Relaxed crystal structures

Na2Cu3O4 (Pnma), relaxed in r2SCAN:
{"group": "Pnma", "cell": {"a": 6.044, "b": 2.817, "c": 25.63}, "sites": [["Na", "4c", 0.6396, 0.25, 0.0486], ["Na", "4c", 0.0811, 0.25, 0.8453], ["Cu", "4c", 0.1375, 0.25, 0.0545], ["Cu", "4c", 0.5873, 0.25, 0.8232], ["Cu", "4c", 0.6653, 0.25, 0.2473], ["O", "4c", 0.0595, 0.25, 0.9343], ["O", "4c", 0.6665, 0.25, 0.9562], ["O", "4c", 0.1964, 0.25, 0.1816], ["O", "4c", 0.6308, 0.25, 0.1758]]}

Na2Cu3O4 (Pnma), relaxed in r2SCANh:
{"group": "Pnma", "cell": {"a": 6.12, "b": 2.814, "c": 24.088}, "sites": [["Na", "4c", 0.6318, 0.25, 0.0551], ["Na", "4c", 0.0862, 0.25, 0.8448], ["Cu", "4c", 0.1358, 0.25, 0.0522], ["Cu", "4c", 0.5978, 0.25, 0.8281], ["Cu", "4c", 0.6566, 0.25, 0.2444], ["O", "4c", 0.0588, 0.25, 0.9391], ["O", "4c", 0.6697, 0.25, 0.9552], ["O", "4c", 0.188, 0.25, 0.1803], ["O", "4c", 0.6212, 0.25, 0.168]]}
